Relaxed crystal structures

Rb3Hg2F7 (I4/mmm), relaxed in r2SCAN:
{"group": "I4/mmm", "cell": {"a": 4.568, "c": 22.638}, "sites": [["Rb", "2a", 0, 0, 0], ["Rb", "4e", 0, 0, 0.1817], ["Hg", "4e", 0, 0, 0.3999], ["F", "2b", 0, 0, 0.5], ["F", "4e", 0, 0, 0.3011], ["F", "8g", 0, 0.5, 0.0961]]}

RbBiF6 (R-3), relaxed in r2SCAN:
{"group": "R-3", "cell": {"a": 6.619, "c": 16.624}, "sites": [["Bi", "3a", 0, 0, 0], ["Rb", "3b", 0, 0, 0.5], ["F", "18f", 0.0737, 0.2755, 0.0696]]}

RbPoF5 (I4mm), relaxed in r2SCAN:
{"group": "I4mm", "cell": {"a": 6.711, "c": 10.026}, "sites": [["Po", "2a", 0, 0, 0], ["Rb", "2a", 0, 0, 0.4721], ["F", "2a", 0, 0, 0.197], ["F", "8c", 0.2168, 0.2168, 0.0269]]}

RbTaF6 (R-3m), relaxed in r2SCAN:
{"group": "R-3m", "cell": {"a": 7.755, "c": 7.76}, "sites": [["Ta", "3a", 0, 0, 0], ["Rb", "3b", 0, 0, 0.5], ["F", "18h", 0.1146, 0.2292, 0.145]]}
